Relaxed structures from a DFT study of an adlayer of SiF on Mo(110)

They can include metastable forms and reference structures, such as a clean host or a free molecule. Learned potentials proposed many of the starting structures, and made any amorphous part.

A slab (F14Mo64Si14), relaxed in rev-vdW-DF2 with the first 32 atoms held:
92
Lattice="10.9074 0 0 -3.6358 10.2836 0 0 0 25" pbc="T T F"
Mo 0 0 6
Mo 2.727 0 6
Mo 5.454 0 6
Mo 8.181 0 6
Mo -0.909 2.571 6
Mo 1.818 2.571 6
Mo 4.545 2.571 6
Mo 7.272 2.571 6
Mo -1.818 5.142 6
Mo 0.909 5.142 6
Mo 3.636 5.142 6
Mo 6.363 5.142 6
Mo -2.727 7.713 6
Mo 0 7.713 6
Mo 2.727 7.713 6
Mo 5.454 7.713 6
Mo 0.909 1.285 8.226
Mo 3.636 1.285 8.226
Mo 6.363 1.285 8.226
Mo 9.089 1.285 8.226
Mo 0 3.856 8.226
Mo 2.727 3.856 8.226
Mo 5.454 3.856 8.226
Mo 8.181 3.856 8.226
Mo -0.909 6.427 8.226
Mo 1.818 6.427 8.226
Mo 4.545 6.427 8.226
Mo 7.272 6.427 8.226
Mo -1.818 8.998 8.226
Mo 0.909 8.998 8.226
Mo 3.636 8.998 8.226
Mo 6.363 8.998 8.226
Mo 10.89 0.009 10.441
Mo 9.97 2.571 10.434
Mo 0.93 5.143 10.439
Mo 6.363 5.141 10.442
Mo -2.713 7.706 10.406
Mo 0.032 7.725 10.448
Mo 5.452 7.699 10.449
Mo -0.895 10.279 10.418
Mo 8.162 0.013 10.46
Mo 1.797 2.554 10.471
Mo 4.526 2.573 10.481
Mo 7.255 2.572 10.464
Mo 3.639 5.147 10.473
Mo -1.809 5.163 10.453
Mo 2.73 7.732 10.471
Mo 1.82 10.279 10.483
Mo -0.083 3.837 12.608
Mo -1.823 8.963 12.59
Mo 6.414 8.951 12.622
Mo 0.951 1.228 12.672
Mo 3.628 1.259 12.734
Mo 9.153 1.284 12.723
Mo 2.647 3.86 12.72
Mo 5.419 3.866 12.734
Mo 8.123 3.881 12.689
Mo -0.884 6.437 12.661
Mo 4.54 6.438 12.723
Mo 1.783 6.462 12.687
Mo 7.281 6.454 12.691
Mo 3.758 8.97 12.732
Mo 6.373 1.256 12.756
Mo 0.9 9.007 12.753
Si -0.431 2.287 14.548
Si 0.839 5.032 14.482
Si 9.06 5.208 14.529
Si 6.307 5.3 14.55
Si 7.829 8.095 14.519
Si -0.852 9.954 14.52
Si 2.164 2.294 14.592
Si 4.949 2.284 14.578
Si 7.68 2.369 14.554
Si 3.718 4.967 14.573
Si 2.376 9.892 14.649
Si 5.427 9.935 14.582
Si 3.648 7.584 14.884
Si 1.305 7.663 14.88
F -0.553 2.386 16.143
F 0.928 4.907 16.081
F 9.054 5.156 16.13
F 6.349 5.258 16.147
F 7.868 8.032 16.116
F -0.829 9.992 16.12
F 2.202 2.389 16.192
F 4.89 2.368 16.172
F 7.639 2.429 16.15
F 3.637 4.878 16.174
F 0.334 7.519 16.159
F 4.55 7.616 16.228
F 5.437 10.108 16.171
F 2.416 10.217 16.23

A slab (F15Mo64Si15), relaxed in rev-vdW-DF2 with the first 32 atoms held:
94
Lattice="10.9074 0 0 -3.6358 10.2836 0 0 0 25" pbc="T T F"
Mo 0 0 6
Mo 2.727 0 6
Mo 5.454 0 6
Mo 8.181 0 6
Mo -0.909 2.571 6
Mo 1.818 2.571 6
Mo 4.545 2.571 6
Mo 7.272 2.571 6
Mo -1.818 5.142 6
Mo 0.909 5.142 6
Mo 3.636 5.142 6
Mo 6.363 5.142 6
Mo -2.727 7.713 6
Mo 0 7.713 6
Mo 2.727 7.713 6
Mo 5.454 7.713 6
Mo 0.909 1.285 8.226
Mo 3.636 1.285 8.226
Mo 6.363 1.285 8.226
Mo 9.089 1.285 8.226
Mo 0 3.856 8.226
Mo 2.727 3.856 8.226
Mo 5.454 3.856 8.226
Mo 8.181 3.856 8.226
Mo -0.909 6.427 8.226
Mo 1.818 6.427 8.226
Mo 4.545 6.427 8.226
Mo 7.272 6.427 8.226
Mo -1.818 8.998 8.226
Mo 0.909 8.998 8.226
Mo 3.636 8.998 8.226
Mo 6.363 8.998 8.226
Mo 1.841 2.553 10.433
Mo 0.9 5.121 10.443
Mo 9.087 5.12 10.406
Mo 3.63 5.152 10.442
Mo 0.007 7.718 10.406
Mo 5.439 7.733 10.449
Mo 5.439 0.016 10.484
Mo 8.19 0.005 10.472
Mo 10.898 0.007 10.457
Mo 4.544 2.58 10.463
Mo 7.258 2.584 10.471
Mo 9.983 2.576 10.462
Mo 6.364 5.168 10.469
Mo 2.717 7.725 10.455
Mo 8.161 7.731 10.464
Mo -0.91 10.263 10.464
Mo 0.888 1.315 12.616
Mo -0.968 6.442 12.551
Mo 6.42 1.277 12.71
Mo 9.166 1.261 12.734
Mo 0.036 3.827 12.677
Mo 5.48 3.84 12.723
Mo 2.719 3.921 12.659
Mo 7.316 6.389 12.652
Mo 1.735 6.458 12.681
Mo 4.514 6.461 12.67
Mo -1.813 8.989 12.712
Mo 0.895 8.993 12.741
Mo 3.666 9.012 12.729
Mo 3.607 1.315 12.763
Mo 8.273 3.865 12.75
Mo 6.462 8.905 12.761
Si 2.074 2.429 14.504
Si 4.08 4.881 14.527
Si -1.354 5.009 14.532
Si 2.973 7.441 14.529
Si -0.129 7.534 14.496
Si 4.992 2.264 14.572
Si 7.79 2.288 14.567
Si 1.234 4.948 14.574
Si 6.833 4.878 14.592
Si 5.927 7.253 14.571
Si 5.079 9.919 14.607
Si 2.227 10.007 14.573
Si -0.622 10.11 14.614
Si -0.263 1.319 14.867
Si -3.092 9.422 14.909
F -0.499 2.286 16.14
F 2.193 2.459 16.109
F 3.999 4.897 16.123
F -1.506 5.085 16.126
F 2.897 7.438 16.125
F -0.046 7.505 16.095
F 7.726 2.239 16.162
F 4.945 2.341 16.167
F 6.758 4.73 16.189
F 1.314 5.026 16.174
F 5.664 7.297 16.153
F -2.902 8.48 16.212
F 4.881 9.863 16.203
F 2.198 10.048 16.171
F -0.489 10.199 16.215

A slab (F15Mo64Si15), relaxed in rev-vdW-DF2 with the first 32 atoms held:
94
Lattice="10.9074 0 0 -3.6358 10.2836 0 0 0 25" pbc="T T F"
Mo 0 0 6
Mo 2.727 0 6
Mo 5.454 0 6
Mo 8.181 0 6
Mo -0.909 2.571 6
Mo 1.818 2.571 6
Mo 4.545 2.571 6
Mo 7.272 2.571 6
Mo -1.818 5.142 6
Mo 0.909 5.142 6
Mo 3.636 5.142 6
Mo 6.363 5.142 6
Mo -2.727 7.713 6
Mo 0 7.713 6
Mo 2.727 7.713 6
Mo 5.454 7.713 6
Mo 0.909 1.285 8.226
Mo 3.636 1.285 8.226
Mo 6.363 1.285 8.226
Mo 9.089 1.285 8.226
Mo 0 3.856 8.226
Mo 2.727 3.856 8.226
Mo 5.454 3.856 8.226
Mo 8.181 3.856 8.226
Mo -0.909 6.427 8.226
Mo 1.818 6.427 8.226
Mo 4.545 6.427 8.226
Mo 7.272 6.427 8.226
Mo -1.818 8.998 8.226
Mo 0.909 8.998 8.226
Mo 3.636 8.998 8.226
Mo 6.363 8.998 8.226
Mo -2.711 7.686 10.399
Mo 0.022 7.697 10.441
Mo -0.879 10.278 10.399
Mo 8.156 0.024 10.463
Mo 10.872 0.025 10.462
Mo 1.789 2.567 10.464
Mo 4.538 2.573 10.459
Mo 7.275 2.569 10.461
Mo 9.968 2.586 10.463
Mo -1.809 5.136 10.455
Mo 0.89 5.145 10.461
Mo 6.358 5.147 10.46
Mo 3.614 5.157 10.457
Mo 2.717 7.73 10.462
Mo 5.448 7.742 10.464
Mo 1.827 10.278 10.455
Mo -1.867 9.033 12.547
Mo 0.982 1.215 12.662
Mo 3.618 1.279 12.697
Mo 6.349 1.281 12.712
Mo 0.008 3.803 12.71
Mo 2.74 3.834 12.719
Mo 5.452 3.858 12.688
Mo 8.18 3.871 12.712
Mo 1.817 6.427 12.69
Mo 4.571 6.423 12.719
Mo 7.271 6.448 12.696
Mo -0.951 6.465 12.727
Mo 0.859 9.025 12.728
Mo 3.689 9.01 12.71
Mo 6.453 8.953 12.661
Mo 9.191 1.214 12.789
Si 7.75 2.233 14.53
Si 1.286 4.874 14.542
Si 3.104 7.447 14.541
Si -2.473 7.747 14.49
Si -0.856 10.032 14.49
Si -0.358 2.109 14.605
Si 2.172 2.285 14.593
Si 4.968 2.261 14.553
Si 4.054 4.846 14.567
Si 6.796 4.847 14.553
Si -1.382 4.866 14.552
Si 0.358 7.459 14.566
Si 5.84 7.476 14.593
Si 5.164 9.92 14.605
Si 2.224 9.965 14.552
F 7.693 2.275 16.13
F 1.28 4.921 16.144
F 3.057 7.437 16.143
F -2.463 7.744 16.094
F -0.853 10.024 16.094
F -0.472 2.13 16.205
F 4.962 2.305 16.152
F 2.292 2.401 16.191
F 6.753 4.84 16.151
F -1.457 4.91 16.152
F 4.012 4.876 16.165
F 5.771 7.324 16.191
F 0.321 7.485 16.167
F 2.158 10.021 16.152
F 5.107 10.021 16.205

A slab (F15Mo64Si15), relaxed in rev-vdW-DF2 with the first 32 atoms held:
94
Lattice="10.9074 0 0 -3.6358 10.2836 0 0 0 25" pbc="T T F"
Mo 0 0 6
Mo 2.727 0 6
Mo 5.454 0 6
Mo 8.181 0 6
Mo -0.909 2.571 6
Mo 1.818 2.571 6
Mo 4.545 2.571 6
Mo 7.272 2.571 6
Mo -1.818 5.142 6
Mo 0.909 5.142 6
Mo 3.636 5.142 6
Mo 6.363 5.142 6
Mo -2.727 7.713 6
Mo 0 7.713 6
Mo 2.727 7.713 6
Mo 5.454 7.713 6
Mo 0.909 1.285 8.226
Mo 3.636 1.285 8.226
Mo 6.363 1.285 8.226
Mo 9.089 1.285 8.226
Mo 0 3.856 8.226
Mo 2.727 3.856 8.226
Mo 5.454 3.856 8.226
Mo 8.181 3.856 8.226
Mo -0.909 6.427 8.226
Mo 1.818 6.427 8.226
Mo 4.545 6.427 8.226
Mo 7.272 6.427 8.226
Mo -1.818 8.998 8.226
Mo 0.909 8.998 8.226
Mo 3.636 8.998 8.226
Mo 6.363 8.998 8.226
Mo 2.751 -0.001 10.415
Mo 10.894 0.009 10.448
Mo 1.833 2.544 10.444
Mo -2.718 7.689 10.415
Mo -0.002 7.713 10.436
Mo 5.484 7.708 10.444
Mo 5.438 0.02 10.459
Mo 8.163 0.015 10.463
Mo 4.542 2.571 10.465
Mo 7.245 2.59 10.472
Mo 9.979 2.583 10.464
Mo 0.886 5.144 10.463
Mo 3.635 5.142 10.455
Mo 6.361 5.145 10.465
Mo 9.066 5.15 10.459
Mo 2.717 7.733 10.463
Mo -1.897 9.054 12.539
Mo 0.034 3.792 12.646
Mo 3.706 8.989 12.646
Mo 9.188 1.216 12.73
Mo 0.888 1.294 12.679
Mo 3.618 1.291 12.733
Mo 2.683 3.882 12.711
Mo 5.456 3.855 12.695
Mo -0.911 6.44 12.707
Mo 1.821 6.425 12.707
Mo 7.26 6.443 12.733
Mo 4.506 6.46 12.711
Mo 0.895 8.995 12.706
Mo 6.347 9.015 12.677
Mo 6.431 1.21 12.755
Mo 8.277 3.819 12.756
Si 5.048 2.237 14.548
Si 4.082 4.826 14.541
Si 6.847 4.779 14.547
Si -2.414 7.709 14.477
Si -0.804 9.991 14.477
Si 7.837 2.172 14.578
Si 2.235 2.309 14.585
Si -1.302 4.818 14.579
Si 1.208 4.859 14.591
Si 5.842 7.407 14.587
Si 0.352 7.464 14.574
Si 3.096 7.524 14.59
Si 2.291 9.906 14.577
Si -0.193 1.49 14.931
Si 5.791 9.965 14.931
F 5.031 2.318 16.145
F -0.374 2.557 16.139
F 6.763 4.767 16.145
F 4.041 4.856 16.136
F -2.469 7.743 16.08
F 4.733 9.782 16.146
F -0.854 10.031 16.08
F 7.796 2.2 16.178
F 2.357 2.41 16.185
F -1.495 5.026 16.157
F 1.36 4.955 16.184
F 5.787 7.255 16.186
F 3.053 7.352 16.183
F 0.31 7.495 16.175
F 2.032 10.017 16.155

A slab (F15Mo64Si15), relaxed in rev-vdW-DF2 with the first 32 atoms held:
94
Lattice="10.9074 0 0 -3.6358 10.2836 0 0 0 25" pbc="T T F"
Mo 0 0 6
Mo 2.727 0 6
Mo 5.454 0 6
Mo 8.181 0 6
Mo -0.909 2.571 6
Mo 1.818 2.571 6
Mo 4.545 2.571 6
Mo 7.272 2.571 6
Mo -1.818 5.142 6
Mo 0.909 5.142 6
Mo 3.636 5.142 6
Mo 6.363 5.142 6
Mo -2.727 7.713 6
Mo 0 7.713 6
Mo 2.727 7.713 6
Mo 5.454 7.713 6
Mo 0.909 1.285 8.226
Mo 3.636 1.285 8.226
Mo 6.363 1.285 8.226
Mo 9.089 1.285 8.226
Mo 0 3.856 8.226
Mo 2.727 3.856 8.226
Mo 5.454 3.856 8.226
Mo 8.181 3.856 8.226
Mo -0.909 6.427 8.226
Mo 1.818 6.427 8.226
Mo 4.545 6.427 8.226
Mo 7.272 6.427 8.226
Mo -1.818 8.998 8.226
Mo 0.909 8.998 8.226
Mo 3.636 8.998 8.226
Mo 6.363 8.998 8.226
Mo 1.84 2.552 10.433
Mo 0.899 5.121 10.444
Mo 9.087 5.12 10.406
Mo 3.63 5.152 10.441
Mo 0.007 7.719 10.407
Mo 5.44 7.732 10.448
Mo 5.439 0.016 10.484
Mo 8.188 0.006 10.475
Mo 10.899 0.006 10.461
Mo 4.545 2.579 10.462
Mo 7.258 2.584 10.47
Mo 9.982 2.577 10.462
Mo 6.364 5.166 10.467
Mo 2.716 7.726 10.456
Mo 8.163 7.729 10.463
Mo -0.908 10.263 10.465
Mo 0.89 1.316 12.618
Mo -0.969 6.441 12.552
Mo 6.421 1.278 12.714
Mo 9.172 1.26 12.736
Mo 0.034 3.825 12.678
Mo 5.473 3.845 12.717
Mo 2.717 3.921 12.658
Mo 8.268 3.864 12.749
Mo 7.314 6.39 12.651
Mo 1.736 6.456 12.683
Mo 4.512 6.462 12.669
Mo -1.81 8.989 12.715
Mo 0.902 8.994 12.743
Mo 3.673 9.01 12.729
Mo 3.605 1.317 12.759
Mo 6.464 8.9 12.76
Si 2.078 2.429 14.506
Si 4.074 4.884 14.526
Si -1.359 5.008 14.531
Si 2.967 7.447 14.531
Si -0.13 7.535 14.495
Si 4.993 2.266 14.567
Si 7.799 2.285 14.568
Si 1.23 4.946 14.575
Si 6.83 4.874 14.591
Si 5.923 7.248 14.571
Si 5.089 9.919 14.609
Si 2.234 10.009 14.574
Si -0.613 10.111 14.61
Si -0.257 1.323 14.87
Si -3.093 9.423 14.909
F -0.493 2.285 16.147
F 2.2 2.462 16.111
F 3.997 4.896 16.124
F -1.509 5.084 16.126
F 2.896 7.437 16.127
F -0.049 7.507 16.094
F 7.729 2.237 16.163
F 4.947 2.343 16.163
F 6.754 4.726 16.189
F 1.309 5.027 16.175
F 5.665 7.296 16.154
F -2.899 8.483 16.213
F 4.886 9.862 16.206
F 2.201 10.052 16.173
F -0.493 10.2 16.212

A slab (F16Mo64Si16), relaxed in rev-vdW-DF2 with the first 32 atoms held:
96
Lattice="10.9074 0 0 -3.6358 10.2836 0 0 0 25" pbc="T T F"
Mo 0 0 6
Mo 2.727 0 6
Mo 5.454 0 6
Mo 8.181 0 6
Mo -0.909 2.571 6
Mo 1.818 2.571 6
Mo 4.545 2.571 6
Mo 7.272 2.571 6
Mo -1.818 5.142 6
Mo 0.909 5.142 6
Mo 3.636 5.142 6
Mo 6.363 5.142 6
Mo -2.727 7.713 6
Mo 0 7.713 6
Mo 2.727 7.713 6
Mo 5.454 7.713 6
Mo 0.909 1.285 8.226
Mo 3.636 1.285 8.226
Mo 6.363 1.285 8.226
Mo 9.089 1.285 8.226
Mo 0 3.856 8.226
Mo 2.727 3.856 8.226
Mo 5.454 3.856 8.226
Mo 8.181 3.856 8.226
Mo -0.909 6.427 8.226
Mo 1.818 6.427 8.226
Mo 4.545 6.427 8.226
Mo 7.272 6.427 8.226
Mo -1.818 8.998 8.226
Mo 0.909 8.998 8.226
Mo 3.636 8.998 8.226
Mo 6.363 8.998 8.226
Mo 2.722 0.004 10.451
Mo 5.449 0.004 10.452
Mo 8.175 0.004 10.452
Mo 10.902 0.004 10.452
Mo 1.813 2.575 10.453
Mo 4.54 2.575 10.452
Mo 7.267 2.575 10.452
Mo 9.994 2.575 10.452
Mo 0.904 5.146 10.451
Mo 3.63 5.146 10.452
Mo 6.357 5.146 10.451
Mo 9.085 5.145 10.452
Mo -0.005 7.716 10.451
Mo 2.722 7.717 10.451
Mo 5.449 7.717 10.452
Mo 8.175 7.717 10.452
Mo 0.922 1.276 12.694
Mo 3.649 1.277 12.696
Mo 6.375 1.277 12.695
Mo 9.102 1.278 12.697
Mo 0.013 3.849 12.698
Mo 2.74 3.848 12.695
Mo 5.466 3.849 12.696
Mo 8.193 3.848 12.694
Mo -0.896 6.42 12.694
Mo 1.83 6.42 12.696
Mo 4.557 6.419 12.695
Mo 7.284 6.418 12.696
Mo -1.805 8.989 12.696
Mo 0.921 8.991 12.694
Mo 3.648 8.989 12.697
Mo 6.376 8.99 12.695
Si -0.467 2.258 14.553
Si 2.259 2.261 14.552
Si 4.988 2.26 14.554
Si 7.712 2.259 14.553
Si -1.376 4.831 14.553
Si 1.353 4.832 14.554
Si 4.077 4.831 14.554
Si 6.805 4.829 14.554
Si -2.285 7.401 14.553
Si 0.44 7.403 14.553
Si 3.168 7.4 14.554
Si 5.894 7.402 14.553
Si -3.195 9.972 14.553
Si -0.468 9.973 14.553
Si 2.258 9.972 14.554
Si 4.987 9.972 14.553
F -0.505 2.286 16.156
F 2.222 2.287 16.155
F 4.948 2.286 16.157
F 7.676 2.286 16.156
F -1.413 4.857 16.156
F 1.314 4.858 16.157
F 4.042 4.856 16.157
F 6.768 4.857 16.157
F -2.323 7.427 16.156
F 0.403 7.429 16.156
F 3.13 7.427 16.157
F 5.857 7.428 16.156
F -3.232 9.998 16.156
F -0.505 9.999 16.157
F 2.221 9.999 16.157
F 4.948 9.998 16.156

A slab (F16Mo64Si16), relaxed in rev-vdW-DF2 with the first 32 atoms held:
96
Lattice="10.9074 0 0 -3.6358 10.2836 0 0 0 25" pbc="T T F"
Mo 0 0 6
Mo 2.727 0 6
Mo 5.454 0 6
Mo 8.181 0 6
Mo -0.909 2.571 6
Mo 1.818 2.571 6
Mo 4.545 2.571 6
Mo 7.272 2.571 6
Mo -1.818 5.142 6
Mo 0.909 5.142 6
Mo 3.636 5.142 6
Mo 6.363 5.142 6
Mo -2.727 7.713 6
Mo 0 7.713 6
Mo 2.727 7.713 6
Mo 5.454 7.713 6
Mo 0.909 1.285 8.226
Mo 3.636 1.285 8.226
Mo 6.363 1.285 8.226
Mo 9.089 1.285 8.226
Mo 0 3.856 8.226
Mo 2.727 3.856 8.226
Mo 5.454 3.856 8.226
Mo 8.181 3.856 8.226
Mo -0.909 6.427 8.226
Mo 1.818 6.427 8.226
Mo 4.545 6.427 8.226
Mo 7.272 6.427 8.226
Mo -1.818 8.998 8.226
Mo 0.909 8.998 8.226
Mo 3.636 8.998 8.226
Mo 6.363 8.998 8.226
Mo -0.003 0.017 10.424
Mo 1.79 2.591 10.447
Mo 7.283 2.551 10.444
Mo 3.618 5.14 10.423
Mo 6.362 5.118 10.448
Mo -2.704 7.721 10.449
Mo 0.022 7.709 10.445
Mo 5.474 7.698 10.435
Mo 1.835 10.271 10.44
Mo 4.571 2.539 10.456
Mo 9.97 2.598 10.463
Mo -1.793 5.124 10.501
Mo 0.874 5.16 10.464
Mo 2.736 7.709 10.455
Mo -0.87 10.27 10.457
Mo 4.551 10.277 10.455
Mo 0.907 1.33 12.565
Mo 2.69 3.845 12.567
Mo 6.332 1.28 12.7
Mo 9.18 1.278 12.728
Mo 3.535 1.357 12.736
Mo 8.08 3.77 12.67
Mo 5.348 3.85 12.669
Mo 1.854 6.343 12.729
Mo 4.604 6.4 12.667
Mo 7.348 6.373 12.712
Mo -0.86 6.55 12.67
Mo 0.906 9.028 12.7
Mo 3.68 8.967 12.676
Mo 6.409 8.952 12.667
Mo -1.847 9.103 12.675
Mo -0.038 3.879 13.263
Si 10.636 0.187 14.526
Si 7.751 0.291 14.519
Si 4.954 0.354 14.528
Si 8.973 5.225 14.474
Si 3.372 5.334 14.525
Si 6.082 5.335 14.545
Si 7.903 7.912 14.546
Si 2.31 8.019 14.519
Si 5.081 7.977 14.53
Si 6.675 2.845 14.581
Si -0.454 8.178 14.581
Si 9.359 2.715 14.731
Si 0.565 5.686 14.731
Si 2.128 0.829 14.762
Si 3.537 2.851 14.769
Si 1.179 3.008 15.158
F 10.462 0.113 16.128
F 7.75 0.195 16.114
F 5.045 0.288 16.121
F 8.822 5.332 16.076
F 6.119 5.423 16.143
F 3.384 5.519 16.127
F 5.123 7.947 16.125
F 7.835 7.851 16.143
F 2.4 8.051 16.114
F 2.339 0.221 16.241
F 6.703 2.729 16.178
F 4.2 2.862 16.239
F -0.336 8.186 16.178
F 9.261 2.573 16.32
F 0.666 5.822 16.321
F 0.929 3.173 16.738

A slab (F16Mo64Si16), relaxed in rev-vdW-DF2 with the first 32 atoms held:
96
Lattice="10.9074 0 0 -3.6358 10.2836 0 0 0 25" pbc="T T F"
Mo 0 0 6
Mo 2.727 0 6
Mo 5.454 0 6
Mo 8.181 0 6
Mo -0.909 2.571 6
Mo 1.818 2.571 6
Mo 4.545 2.571 6
Mo 7.272 2.571 6
Mo -1.818 5.142 6
Mo 0.909 5.142 6
Mo 3.636 5.142 6
Mo 6.363 5.142 6
Mo -2.727 7.713 6
Mo 0 7.713 6
Mo 2.727 7.713 6
Mo 5.454 7.713 6
Mo 0.909 1.285 8.226
Mo 3.636 1.285 8.226
Mo 6.363 1.285 8.226
Mo 9.089 1.285 8.226
Mo 0 3.856 8.226
Mo 2.727 3.856 8.226
Mo 5.454 3.856 8.226
Mo 8.181 3.856 8.226
Mo -0.909 6.427 8.226
Mo 1.818 6.427 8.226
Mo 4.545 6.427 8.226
Mo 7.272 6.427 8.226
Mo -1.818 8.998 8.226
Mo 0.909 8.998 8.226
Mo 3.636 8.998 8.226
Mo 6.363 8.998 8.226
Mo 5.443 0.021 10.446
Mo -0.904 2.566 10.431
Mo 4.505 2.619 10.442
Mo 7.261 2.573 10.435
Mo -1.796 5.116 10.436
Mo 4.562 10.245 10.409
Mo 7.266 10.258 10.44
Mo 2.714 0.018 10.452
Mo 1.81 2.58 10.463
Mo 0.913 5.149 10.46
Mo 6.359 5.141 10.485
Mo 3.623 5.162 10.473
Mo 0.003 7.729 10.454
Mo 2.741 7.723 10.471
Mo 5.444 7.715 10.463
Mo 8.161 7.704 10.459
Mo 6.382 1.313 12.529
Mo 9 1.26 12.609
Mo 7.34 6.36 12.639
Mo 0.833 1.266 12.666
Mo 3.665 1.303 12.744
Mo 8.193 3.806 12.725
Mo 0.007 3.871 12.741
Mo 2.766 3.868 12.72
Mo -0.916 6.449 12.677
Mo 4.639 6.431 12.75
Mo 1.823 6.451 12.712
Mo -1.803 9.005 12.681
Mo 0.94 9.031 12.719
Mo 6.327 8.992 12.711
Mo 5.528 3.764 12.769
Mo 3.604 9.102 12.782
Si 2.024 2.302 14.508
Si 10.004 2.368 14.48
Si -1.526 4.975 14.539
Si 0.4 7.438 14.549
Si 3.208 7.428 14.546
Si -3.331 10.034 14.539
Si 1.373 4.872 14.577
Si 4.177 4.859 14.566
Si 5.994 7.309 14.595
Si -2.434 7.495 14.553
Si -0.536 10.028 14.561
Si 8.328 0.051 14.743
Si 4.972 2.158 14.718
Si 2.213 10.119 14.716
Si 6.989 3.681 14.884
Si 7.091 1.625 16
F 1.809 2.296 16.092
F 9.991 2.361 16.093
F 6.811 4.722 16.117
F -1.426 5.015 16.139
F 0.343 7.416 16.144
F 3.164 7.368 16.14
F 5.184 9.627 16.134
F -3.25 10.167 16.13
F 4.347 2.37 16.213
F 1.33 4.92 16.174
F 4.099 4.927 16.158
F 5.882 7.189 16.182
F -2.298 7.589 16.151
F 1.943 9.581 16.235
F -0.633 10.043 16.155
F 6.935 1.592 17.584
